Relaxed surfaces of Zr3Al2 (P42/mnm)

Miller indices refer to the conventional cell with roughly a = 7.7 Å, c = 7.0 Å. A slab's termination, or an adsorbate's site, needn't be the most stable one. Unless it was free, the lattice is the bulk crystal's, which may come from another functional.

A (101) slab (16 Al and 24 Zr atoms), relaxed in RPBE:
40
Lattice="7.7143 0 0 0 10.44 0 0 0 23.7611" pbc="T T F"
Al 2.879 1.7 7.515
Al 0.978 6.92 7.515
Zr 1.177 3.934 7.706
Zr 2.68 9.154 7.706
Zr 0.097 0.753 8.212
Zr 3.76 5.973 8.212
Zr 5.354 3.025 8.39
Zr 6.217 8.245 8.39
Al 4.859 0.246 8.661
Al 6.712 5.466 8.661
Al 2.919 3.579 9.854
Al 0.938 8.799 9.854
Zr 2.44 0.68 10.243
Zr 1.417 5.9 10.243
Zr 7.682 3.023 10.446
Zr 3.889 8.243 10.446
Zr 5.127 5.131 10.976
Zr 6.445 10.351 10.976
Al 4.781 2.238 11.146
Al 6.79 7.458 11.146
Al 0.924 1.061 12.615
Al 2.933 6.281 12.615
Zr 2.588 3.389 12.785
Zr 1.269 8.609 12.785
Zr 3.825 0.277 13.315
Zr 0.032 5.497 13.315
Zr 6.298 2.619 13.518
Zr 5.274 7.84 13.518
Al 4.795 4.94 13.907
Al 6.776 10.16 13.907
Al 1.002 3.053 15.1
Al 2.855 8.273 15.1
Zr 1.497 0.274 15.371
Zr 2.36 5.494 15.371
Zr 3.954 2.547 15.549
Zr 7.617 7.767 15.549
Zr 6.537 4.585 16.056
Zr 5.034 9.805 16.056
Al 6.736 1.599 16.246
Al 4.835 6.819 16.246

A (101) slab with OH added as an adsorbate (16 Al, 1 H, 1 O and 24 Zr atoms), relaxed in RPBE with the first 20 atoms held:
42
Lattice="7.7143 0 0 0 10.44 0 0 0 23.7611" pbc="T T F"
Al 2.879 1.7 6.265
Al 0.978 6.92 6.265
Zr 1.177 3.934 6.456
Zr 2.68 9.154 6.456
Zr 0.097 0.753 6.962
Zr 3.76 5.973 6.962
Zr 5.354 3.025 7.14
Zr 6.217 8.245 7.14
Al 4.859 0.246 7.411
Al 6.712 5.466 7.411
Al 2.919 3.579 8.604
Al 0.938 8.799 8.604
Zr 2.44 0.68 8.993
Zr 1.417 5.9 8.993
Zr 7.682 3.023 9.196
Zr 3.889 8.243 9.196
Zr 5.127 5.131 9.726
Zr 6.445 10.351 9.726
Al 4.781 2.238 9.896
Al 6.79 7.458 9.896
Al 0.916 1.083 11.364
Al 2.926 6.277 11.4
Zr 2.637 3.38 11.516
Zr 1.265 8.614 11.525
Zr 0.037 5.482 12.012
Zr 3.823 0.293 12.058
Zr 6.243 2.611 12.271
Zr 5.282 7.845 12.252
Al 4.794 4.957 12.746
Al 6.784 10.163 12.661
Al 0.981 3.089 13.738
Al 2.874 8.339 13.82
Zr 1.487 0.324 14.123
Zr 2.253 5.581 14.23
Zr 3.937 2.564 14.329
Zr 7.634 7.791 14.378
Zr 5.033 9.884 14.805
Zr 6.73 4.78 14.862
Al 6.735 1.7 15.019
Al 4.819 6.868 14.984
O 0.654 6.066 15.78
H 0.83 6.239 16.722

A (101) slab with OH added as an adsorbate (16 Al, 1 H, 1 O and 24 Zr atoms), relaxed in RPBE with the first 20 atoms held:
42
Lattice="7.7143 0 0 0 10.44 0 0 0 23.7611" pbc="T T F"
Al 2.879 1.7 6.265
Al 0.978 6.92 6.265
Zr 1.177 3.934 6.456
Zr 2.68 9.154 6.456
Zr 0.097 0.753 6.962
Zr 3.76 5.973 6.962
Zr 5.354 3.025 7.14
Zr 6.217 8.245 7.14
Al 4.859 0.246 7.411
Al 6.712 5.466 7.411
Al 2.919 3.579 8.604
Al 0.938 8.799 8.604
Zr 2.44 0.68 8.993
Zr 1.417 5.9 8.993
Zr 7.682 3.023 9.196
Zr 3.889 8.243 9.196
Zr 5.127 5.131 9.726
Zr 6.445 10.351 9.726
Al 4.781 2.238 9.896
Al 6.79 7.458 9.896
Al 0.92 1.098 11.364
Al 2.914 6.282 11.411
Zr 2.643 3.39 11.531
Zr 1.262 8.631 11.543
Zr 3.832 0.277 12.052
Zr 0.025 5.489 12.071
Zr 6.236 2.617 12.233
Zr 5.281 7.864 12.237
Al 4.802 4.949 12.695
Al 6.765 10.186 12.656
Al 0.932 3.013 13.652
Al 2.873 8.243 13.851
Zr 1.515 0.263 14.088
Zr 2.431 5.416 14.259
Zr 7.658 7.8 14.29
Zr 3.959 2.646 14.47
Zr 6.584 4.581 14.805
Zr 5.034 9.827 14.8
Al 6.76 1.621 14.99
Al 4.93 6.874 14.953
O 2.862 3.92 15.861
H 2.063 3.472 16.203
